Relaxed structures from a DFT study of an adlayer of CH3O on Ru(10-11)

They can include metastable forms and reference structures, such as a clean host or a free molecule. Learned potentials proposed many of the starting structures, and made any amorphous part.

A slab (C11H33O11Ru56), relaxed in rev-vdW-DF2 with the first 28 atoms held:
111
Lattice="9.7555 0 0 -4.8777 9.4871 0 0 0 25" pbc="T T F"
Ru 3.493 0 6
Ru 8.371 1.355 6
Ru 3.493 2.711 6
Ru -1.385 4.066 6
Ru 3.493 5.421 6
Ru -1.385 6.777 6
Ru 3.493 8.132 6
Ru 0.866 0 6.343
Ru 5.743 1.355 6.343
Ru 0.866 2.711 6.343
Ru 5.744 4.066 6.343
Ru 0.866 5.421 6.343
Ru 5.744 6.777 6.343
Ru 0.866 8.132 6.343
Ru 7.241 0 8.058
Ru 2.363 1.355 8.058
Ru 7.241 2.711 8.058
Ru 2.363 4.066 8.058
Ru -2.515 5.421 8.058
Ru 2.363 6.777 8.058
Ru -2.515 8.132 8.058
Ru 4.614 0 8.401
Ru -0.264 1.355 8.401
Ru 4.614 2.711 8.401
Ru -0.264 4.066 8.401
Ru 4.614 5.421 8.401
Ru -0.264 6.777 8.401
Ru 4.614 8.132 8.401
Ru 1.199 0.012 10.144
Ru 6.088 1.361 10.123
Ru 1.219 2.715 10.131
Ru 1.237 5.425 10.117
Ru 1.228 8.131 10.137
Ru 6.102 4.066 10.189
Ru 6.111 6.787 10.168
Ru 3.423 1.364 10.463
Ru 8.338 2.705 10.471
Ru 3.487 4.066 10.498
Ru -1.383 5.417 10.452
Ru 3.469 6.799 10.479
Ru -1.409 8.135 10.482
Ru 3.461 9.486 10.498
Ru 4.991 0.036 12.032
Ru 0.164 4.056 12.04
Ru 0.148 6.761 12.048
Ru 0.127 1.393 12.069
Ru 4.984 2.699 12.11
Ru 5.019 5.443 12.071
Ru 4.958 8.097 12.157
Ru 2.389 0.061 12.482
Ru 7.253 1.315 12.482
Ru 2.431 5.476 12.487
Ru 7.31 4.098 12.576
Ru -2.372 6.734 12.633
Ru 2.341 8.115 12.706
Ru 2.455 2.726 12.847
O 0.588 0.086 13.668
O 5.477 1.22 13.677
O 0.544 3.119 13.776
O 1.183 6.681 13.818
O 5.287 6.698 13.753
O -1.762 8.26 13.941
O 7.783 2.618 13.963
O 2.999 4.315 14.097
H 5.072 4.545 14.237
O -2.06 5.37 14.225
O 2.591 8.932 14.647
C 4.222 4.104 14.784
H 3.524 6.471 14.809
H 0.356 9.047 14.841
C 5.035 0.622 14.895
H 3.971 0.834 14.925
H 8.946 0.881 14.918
O 2.615 1.87 14.856
H 4.406 3.032 14.864
C 4.536 6.872 14.94
C 0.225 0.566 14.965
H -0.489 4.332 15.012
C 0.373 3.676 15.063
H -0.266 6.117 15.14
H 4.45 7.93 15.128
H 0.913 1.373 15.169
C 0.696 6.623 15.159
C 7.296 2.472 15.282
H 1.27 4.233 15.334
C -2.199 8.375 15.286
H 6.27 2.839 15.392
H -3.187 7.933 15.422
H 7.316 1.411 15.531
H -2.273 9.432 15.547
C -2.533 5.358 15.565
H 0.563 7.628 15.552
H 6.368 4.693 15.705
H -4.523 9.282 15.731
H 5.527 1.06 15.767
H 0.202 2.887 15.808
H 4.152 4.531 15.796
H 1.417 6.087 15.79
H 5.016 6.377 15.795
H -2.825 6.35 15.893
H 7.946 3.007 15.983
H -1.475 7.882 15.954
C 2.58 8.662 16.018
C 2.69 2.243 16.203
H -1.728 5.022 16.245
H 2.762 7.608 16.298
H 2.556 3.318 16.406
H 1.624 8.943 16.503
H 3.36 9.255 16.541
H 3.665 1.955 16.654
H 1.905 1.719 16.796

A slab (C11H33O11Ru56), relaxed in rev-vdW-DF2 with the first 28 atoms held:
111
Lattice="9.7555 0 0 -4.8777 9.4871 0 0 0 25" pbc="T T F"
Ru 3.493 0 6
Ru 8.371 1.355 6
Ru 3.493 2.711 6
Ru -1.385 4.066 6
Ru 3.493 5.421 6
Ru -1.385 6.777 6
Ru 3.493 8.132 6
Ru 0.866 0 6.343
Ru 5.743 1.355 6.343
Ru 0.866 2.711 6.343
Ru 5.744 4.066 6.343
Ru 0.866 5.421 6.343
Ru 5.744 6.777 6.343
Ru 0.866 8.132 6.343
Ru 7.241 0 8.058
Ru 2.363 1.355 8.058
Ru 7.241 2.711 8.058
Ru 2.363 4.066 8.058
Ru -2.515 5.421 8.058
Ru 2.363 6.777 8.058
Ru -2.515 8.132 8.058
Ru 4.614 0 8.401
Ru -0.264 1.355 8.401
Ru 4.614 2.711 8.401
Ru -0.264 4.066 8.401
Ru 4.614 5.421 8.401
Ru -0.264 6.777 8.401
Ru 4.614 8.132 8.401
Ru 1.21 0.009 10.128
Ru 6.084 1.362 10.124
Ru 1.226 2.725 10.139
Ru 1.235 5.419 10.119
Ru 1.226 8.138 10.146
Ru 6.101 4.062 10.195
Ru 6.11 6.787 10.163
Ru 3.433 1.358 10.453
Ru 8.347 2.711 10.473
Ru 3.49 4.079 10.489
Ru -1.386 5.413 10.458
Ru 3.462 6.805 10.49
Ru -1.41 8.135 10.491
Ru 3.447 9.481 10.479
Ru 0.131 1.359 12.028
Ru 0.142 6.759 12.042
Ru 4.99 0.034 12.054
Ru 4.963 2.694 12.108
Ru 0.168 4.049 12.067
Ru 5.026 5.439 12.07
Ru 4.967 8.142 12.143
Ru 2.394 0.079 12.481
Ru 7.238 1.312 12.479
Ru 2.439 5.472 12.486
Ru 7.318 4.088 12.592
Ru -2.378 6.729 12.646
Ru 2.349 8.114 12.658
Ru 2.403 2.75 12.87
O 0.617 0.164 13.662
O 5.432 1.27 13.695
O 5.317 6.744 13.71
O 1.143 6.728 13.804
O 7.871 2.581 13.922
O 0.611 3.372 13.907
O -1.763 8.269 13.947
O 3.056 4.332 14.082
H 5.12 4.579 14.279
O -2.107 5.347 14.259
O 2.687 1.775 14.688
C 4.255 4.135 14.799
H 3.585 6.583 14.801
O 2.578 8.773 14.807
H 8.833 0.419 14.909
C 0.142 0.659 14.914
H 0.312 1.729 14.941
H 4.434 3.064 14.882
C 4.622 6.912 14.932
H 4.211 0.335 15.037
C 5.154 0.856 15.033
H -0.339 4.73 15.036
C 0.514 4.068 15.127
H -0.442 6.495 15.071
C 0.539 6.965 15.081
H 0.432 8.034 15.217
H 4.614 7.965 15.183
H 5.982 0.216 15.311
C 7.488 2.463 15.28
H 1.426 4.636 15.336
C -2.241 8.393 15.278
H -3.221 7.935 15.402
H 7.437 1.406 15.548
H 6.513 2.92 15.464
H -2.333 9.456 15.505
C -2.511 5.337 15.622
H 5.097 1.711 15.712
H 5.093 6.344 15.74
H 0.647 0.167 15.751
H 4.151 4.562 15.811
H 6.357 4.722 15.799
H 8.237 2.95 15.913
H 1.161 6.537 15.874
C 2.568 2.16 16.031
H 0.352 3.358 15.953
H -2.725 6.342 15.976
H -1.526 7.937 15.981
H 2.613 3.242 16.214
C 2.681 8.49 16.169
H -1.7 4.94 16.258
H 2.872 7.428 16.425
H 1.627 1.804 16.492
H 3.389 1.704 16.625
H 1.755 8.76 16.728
H 3.499 9.072 16.652

A slab (C11H33O11Ru56), relaxed in rev-vdW-DF2 with the first 28 atoms held:
111
Lattice="9.7555 0 0 -4.8777 9.4871 0 0 0 25" pbc="T T F"
Ru 3.493 0 6
Ru 8.371 1.355 6
Ru 3.493 2.711 6
Ru -1.385 4.066 6
Ru 3.493 5.421 6
Ru -1.385 6.777 6
Ru 3.493 8.132 6
Ru 0.866 0 6.343
Ru 5.743 1.355 6.343
Ru 0.866 2.711 6.343
Ru 5.744 4.066 6.343
Ru 0.866 5.421 6.343
Ru 5.744 6.777 6.343
Ru 0.866 8.132 6.343
Ru 7.241 0 8.058
Ru 2.363 1.355 8.058
Ru 7.241 2.711 8.058
Ru 2.363 4.066 8.058
Ru -2.515 5.421 8.058
Ru 2.363 6.777 8.058
Ru -2.515 8.132 8.058
Ru 4.614 0 8.401
Ru -0.264 1.355 8.401
Ru 4.614 2.711 8.401
Ru -0.264 4.066 8.401
Ru 4.614 5.421 8.401
Ru -0.264 6.777 8.401
Ru 4.614 8.132 8.401
Ru 1.206 0.008 10.138
Ru 6.078 1.366 10.122
Ru 1.221 2.724 10.134
Ru 1.232 5.433 10.126
Ru 1.219 8.132 10.144
Ru 6.093 4.066 10.193
Ru 6.105 6.782 10.167
Ru 3.431 1.359 10.459
Ru 8.338 2.703 10.466
Ru 3.485 4.072 10.508
Ru -1.396 5.416 10.453
Ru 3.455 6.812 10.508
Ru -1.408 8.13 10.49
Ru 3.457 9.471 10.504
Ru 4.988 0.034 12.042
Ru 0.161 4.062 12.025
Ru 0.13 1.381 12.054
Ru 4.965 2.688 12.115
Ru 5.003 5.444 12.086
Ru 0.152 6.756 12.078
Ru 5.002 8.076 12.178
Ru 2.404 0.063 12.479
Ru 7.249 1.319 12.467
Ru 2.403 5.506 12.548
Ru 2.386 8.171 12.509
Ru 7.303 4.101 12.575
Ru -2.385 6.713 12.62
Ru 2.401 2.696 12.852
O 0.603 0.087 13.637
O 5.472 1.215 13.69
O 0.532 3.158 13.783
O 5.246 6.691 13.779
O 7.808 2.592 13.939
O 0.788 6.067 13.862
O -1.753 8.23 13.917
O 2.972 4.258 14.103
O -2.128 5.344 14.228
H 5.038 4.434 14.28
O 2.376 8.646 14.626
H 8.753 0.249 14.815
O 2.445 1.753 14.805
C 4.166 4.03 14.826
H 3.461 6.513 14.803
C 0.059 0.482 14.895
C 4.981 0.68 14.92
H 3.916 0.904 14.903
H 4.318 2.956 14.943
H 0.281 9.1 14.92
H 0.226 1.539 15.015
H -0.497 4.394 14.988
C 4.497 6.834 14.972
C 0.36 3.736 15.06
C 0.59 6.537 15.169
H 0.535 7.618 15.174
C 7.339 2.386 15.258
H 1.255 4.29 15.341
H 4.486 7.878 15.256
C -2.207 8.317 15.26
H 6.333 2.791 15.404
H -3.192 7.862 15.372
H 7.32 1.313 15.45
H -2.291 9.37 15.532
C -2.593 5.283 15.568
H -0.342 6.13 15.575
H 6.281 4.648 15.681
H -4.341 9.435 15.725
H 5.462 1.136 15.79
H 0.184 2.964 15.819
H 4.083 4.485 15.825
H 1.419 6.21 15.812
H 4.947 6.253 15.784
H -2.84 6.272 15.948
H -1.485 7.82 15.925
H 8.02 2.86 15.975
C 2.437 8.516 16.014
C 2.491 2.116 16.155
H -1.803 4.876 16.224
H 2.455 3.197 16.358
H 2.724 7.511 16.38
H 1.468 8.746 16.504
H 3.171 9.216 16.469
H 3.417 1.739 16.647
H 1.637 1.665 16.708

A slab (C11H33O11Ru56), relaxed in rev-vdW-DF2 with the first 28 atoms held:
111
Lattice="9.7555 0 0 -4.8777 9.4871 0 0 0 25" pbc="T T F"
Ru 3.493 0 6
Ru 8.371 1.355 6
Ru 3.493 2.711 6
Ru -1.385 4.066 6
Ru 3.493 5.421 6
Ru -1.385 6.777 6
Ru 3.493 8.132 6
Ru 0.866 0 6.343
Ru 5.743 1.355 6.343
Ru 0.866 2.711 6.343
Ru 5.744 4.066 6.343
Ru 0.866 5.421 6.343
Ru 5.744 6.777 6.343
Ru 0.866 8.132 6.343
Ru 7.241 0 8.058
Ru 2.363 1.355 8.058
Ru 7.241 2.711 8.058
Ru 2.363 4.066 8.058
Ru -2.515 5.421 8.058
Ru 2.363 6.777 8.058
Ru -2.515 8.132 8.058
Ru 4.614 0 8.401
Ru -0.264 1.355 8.401
Ru 4.614 2.711 8.401
Ru -0.264 4.066 8.401
Ru 4.614 5.421 8.401
Ru -0.264 6.777 8.401
Ru 4.614 8.132 8.401
Ru 6.086 1.376 10.118
Ru 1.217 2.727 10.14
Ru 1.198 5.419 10.122
Ru 1.209 8.127 10.134
Ru -3.661 9.486 10.122
Ru 6.095 4.065 10.217
Ru 6.105 6.776 10.18
Ru 3.444 1.358 10.451
Ru 8.345 2.714 10.475
Ru 3.476 4.071 10.521
Ru -1.411 5.416 10.476
Ru 3.472 6.786 10.494
Ru -1.414 8.141 10.48
Ru 3.448 9.47 10.466
Ru 4.996 0.029 12.025
Ru 0.148 1.348 12.031
Ru 4.896 2.63 12.143
Ru 0.137 4.061 12.092
Ru 4.976 5.463 12.149
Ru 0.138 6.801 12.099
Ru 5.003 8.136 12.128
Ru 2.358 5.485 12.417
Ru 2.424 0.049 12.487
Ru 7.287 1.314 12.458
Ru 2.42 8.173 12.468
Ru 7.38 4.088 12.694
Ru -2.365 6.756 12.696
Ru 2.294 2.744 12.826
O 0.639 0.129 13.653
O 5.55 1.117 13.692
O 5.314 4.016 13.657
O 5.363 6.802 13.717
O 0.699 3.44 13.947
H 0.599 7.433 13.914
O 7.949 2.51 13.979
O -1.75 8.278 13.985
H -0.144 5.758 14.187
O -2.05 5.406 14.3
O 1.934 5.855 14.328
C 0.685 6.427 14.466
O 2.482 8.631 14.563
O 2.663 1.933 14.742
H 3.655 6.541 14.816
C 0.152 0.552 14.924
C 5.074 0.568 14.918
H 4.02 0.831 14.919
H 0.2 1.631 14.94
C 4.715 3.929 14.939
H 3.705 4.358 14.905
H 0.338 8.981 14.916
H 8.872 0.206 14.961
C 4.679 6.881 14.96
H 4.648 2.879 15.211
C 7.517 2.267 15.308
C 0.535 3.801 15.303
H 4.679 7.91 15.303
H 7.405 1.188 15.441
H -0.403 4.335 15.386
C -2.12 8.36 15.351
H 6.564 2.751 15.529
H 0.491 6.752 15.507
H -3.058 7.843 15.555
H -2.239 9.409 15.625
H 0.746 0.134 15.743
H 1.351 4.438 15.656
H 5.321 4.46 15.681
C -2.183 5.428 15.71
H 5.161 6.259 15.717
H 5.585 1.005 15.783
H 0.474 2.916 15.941
C 2.4 8.252 15.905
H 8.275 2.622 16.02
H -1.321 7.924 15.973
C 2.712 2.206 16.116
H 7.393 4.422 16.1
H -2.999 6.066 16.052
H 2.499 7.168 16.09
H -1.262 5.813 16.183
H 2.765 3.275 16.383
H 1.445 8.563 16.377
H 3.197 8.747 16.505
H 3.605 1.731 16.579
H 1.839 1.784 16.652

A slab (C12H36O12Ru56), relaxed in rev-vdW-DF2 with the first 28 atoms held:
116
Lattice="9.7555 0 0 -4.8777 9.4871 0 0 0 25" pbc="T T F"
Ru 3.493 0 6
Ru 8.371 1.355 6
Ru 3.493 2.711 6
Ru -1.385 4.066 6
Ru 3.493 5.421 6
Ru -1.385 6.777 6
Ru 3.493 8.132 6
Ru 0.866 0 6.343
Ru 5.743 1.355 6.343
Ru 0.866 2.711 6.343
Ru 5.744 4.066 6.343
Ru 0.866 5.421 6.343
Ru 5.744 6.777 6.343
Ru 0.866 8.132 6.343
Ru 7.241 0 8.058
Ru 2.363 1.355 8.058
Ru 7.241 2.711 8.058
Ru 2.363 4.066 8.058
Ru -2.515 5.421 8.058
Ru 2.363 6.777 8.058
Ru -2.515 8.132 8.058
Ru 4.614 0 8.401
Ru -0.264 1.355 8.401
Ru 4.614 2.711 8.401
Ru -0.264 4.066 8.401
Ru 4.614 5.421 8.401
Ru -0.264 6.777 8.401
Ru 4.614 8.132 8.401
Ru 6.112 1.347 10.142
Ru 1.228 2.721 10.126
Ru 6.08 4.091 10.106
Ru 6.094 6.771 10.144
Ru -3.669 9.469 10.125
Ru 1.226 5.464 10.175
Ru 1.22 8.118 10.177
Ru -1.416 5.42 10.421
Ru -1.404 8.149 10.438
Ru 3.459 1.418 10.463
Ru 8.344 2.667 10.483
Ru 3.444 4.12 10.509
Ru 3.465 9.458 10.529
Ru 3.472 6.773 10.569
Ru 4.973 0.032 12.047
Ru 5.053 2.72 12.04
Ru 0.118 4.079 12.034
Ru 0.184 1.316 12.082
Ru 5.112 8.093 12.146
Ru 5.102 5.464 12.244
Ru 0.021 6.793 12.164
Ru 7.285 1.371 12.505
Ru 2.417 2.721 12.463
Ru 7.355 4.128 12.542
Ru 2.348 5.393 12.554
Ru 2.384 8.154 12.555
Ru -2.457 9.456 12.569
O 5.539 3.888 13.64
O 4.07 0.519 13.776
O -0.776 4.202 13.808
Ru -2.61 6.789 13.821
O 0.848 0.697 13.852
O 5.139 6.8 13.884
O -0.655 6.897 14.037
O 6.949 1.388 14.449
O 2.419 2.687 14.402
O 2.132 5.278 14.497
O 2.36 8.128 14.536
H 8.721 0.346 14.561
H -0.79 2.325 14.612
C -0.384 3.309 14.822
H 0.701 3.252 14.784
H 3.929 3.877 14.843
H 0.588 8.926 14.778
C -0.001 0.241 14.882
H 4.919 2.414 14.889
C 4.943 3.501 14.875
C 4.571 0.004 15.001
H 3.512 6.505 15.032
H 5.105 8.695 15.086
C 4.579 6.523 15.177
O -2.602 5.31 15.281
C -0.119 6.595 15.311
H 0.924 6.875 15.265
H 2.437 0.878 15.415
O -2.74 8.153 15.381
H -1.083 8.871 15.441
H -0.242 5.537 15.524
H 4.976 5.575 15.514
C 2.433 1.956 15.583
H 4.793 0.833 15.682
C 7.105 1.914 15.729
H 7.162 3.005 15.714
H 5.518 3.889 15.716
H 0.19 0.825 15.797
H -0.736 3.678 15.796
C 2.159 4.956 15.858
H 4.877 7.294 15.885
C 2.448 8.4 15.906
H 1.389 4.228 16.136
H -0.641 7.183 16.072
H 8.015 1.536 16.228
H 1.546 2.202 16.201
H 3.313 2.234 16.197
H 3.127 4.556 16.199
H 3.309 9.022 16.18
H 1.551 8.907 16.294
H 6.253 1.621 16.373
H 1.964 5.848 16.476
H 2.555 7.47 16.488
C -2.584 5.334 16.674
C -2.846 8.249 16.772
H 7.425 4.316 17.04
H -3.161 9.283 17.025
H 6.19 5.585 17.135
H -1.833 6.005 17.122
H -3.591 7.58 17.237
H -1.886 8.082 17.306

A slab (C12H36O12Ru56), relaxed in rev-vdW-DF2 with the first 28 atoms held:
116
Lattice="9.7555 0 0 -4.8777 9.4871 0 0 0 25" pbc="T T F"
Ru 3.493 0 6
Ru 8.371 1.355 6
Ru 3.493 2.711 6
Ru -1.385 4.066 6
Ru 3.493 5.421 6
Ru -1.385 6.777 6
Ru 3.493 8.132 6
Ru 0.866 0 6.343
Ru 5.743 1.355 6.343
Ru 0.866 2.711 6.343
Ru 5.744 4.066 6.343
Ru 0.866 5.421 6.343
Ru 5.744 6.777 6.343
Ru 0.866 8.132 6.343
Ru 7.241 0 8.058
Ru 2.363 1.355 8.058
Ru 7.241 2.711 8.058
Ru 2.363 4.066 8.058
Ru -2.515 5.421 8.058
Ru 2.363 6.777 8.058
Ru -2.515 8.132 8.058
Ru 4.614 0 8.401
Ru -0.264 1.355 8.401
Ru 4.614 2.711 8.401
Ru -0.264 4.066 8.401
Ru 4.614 5.421 8.401
Ru -0.264 6.777 8.401
Ru 4.614 8.132 8.401
Ru 6.109 1.345 10.135
Ru 1.224 2.715 10.123
Ru 6.079 4.093 10.105
Ru 6.09 6.783 10.149
Ru -3.674 9.467 10.122
Ru 1.222 5.461 10.177
Ru 1.222 8.113 10.183
Ru -1.416 5.419 10.424
Ru -1.407 8.158 10.435
Ru 3.459 1.409 10.467
Ru 8.345 2.674 10.472
Ru 3.443 4.119 10.506
Ru 3.442 9.451 10.526
Ru 3.478 6.787 10.589
Ru 5.051 2.721 12.028
Ru 0.12 4.067 12.032
Ru 4.99 0.033 12.059
Ru 0.16 1.351 12.068
Ru 5.088 5.442 12.211
Ru 0.021 6.789 12.168
Ru 5.101 8.123 12.235
Ru 7.29 1.382 12.49
Ru 2.4 2.693 12.452
Ru 7.356 4.117 12.542
Ru 2.353 5.383 12.56
Ru 2.363 8.156 12.569
Ru -2.394 9.431 12.567
O 5.518 3.887 13.63
O 0.602 0.185 13.683
O 4.102 0.523 13.807
O -0.771 4.217 13.808
Ru -2.58 6.785 13.815
O 5.176 6.726 13.851
O -0.638 6.905 14.048
O 6.955 1.414 14.425
O 2.291 2.57 14.374
O 2.238 5.21 14.51
H -0.586 2.348 14.608
O 2.306 8.065 14.567
H 8.619 0.342 14.716
H 3.84 3.811 14.733
H 4.872 2.375 14.821
C -0.326 3.38 14.843
C 4.863 3.463 14.823
H 0.575 8.88 14.83
C -0.085 0.179 14.938
H 0.756 3.467 14.871
C 4.584 -0.001 15.039
H 3.559 6.764 15.036
C 4.6 6.506 15.142
H 0.958 6.677 15.215
O -2.636 5.299 15.266
C -0.109 6.548 15.308
H 2.341 0.808 15.441
H 4.742 5.469 15.41
O -2.766 8.159 15.39
H 4.954 8.712 15.414
H 7.161 3.162 15.495
H -0.372 5.521 15.542
H -1.091 8.901 15.484
H 0.311 0.96 15.588
C 2.387 1.893 15.577
C 7.111 2.08 15.638
H 4.852 0.823 15.713
H 5.374 3.855 15.705
H -0.77 3.691 15.798
C 2.262 5.018 15.895
H 5.131 7.118 15.866
C 2.34 8.425 15.927
H 7.048 0 16.091
H 3.327 2.143 16.107
H -0.523 7.209 16.078
H 8.022 1.75 16.175
H 3.058 4.331 16.224
H 6.261 1.851 16.312
H 1.568 2.213 16.256
H 1.313 4.605 16.27
H 2.43 5.965 16.435
H 3.303 8.165 16.398
H 1.557 7.891 16.496
C -2.649 5.322 16.66
C -2.796 8.245 16.786
H 7.296 4.291 17.029
H 6.132 5.625 17.098
H -1.869 5.952 17.12
H -3.019 9.296 17.065
H -3.574 7.632 17.279
H -1.835 7.996 17.282
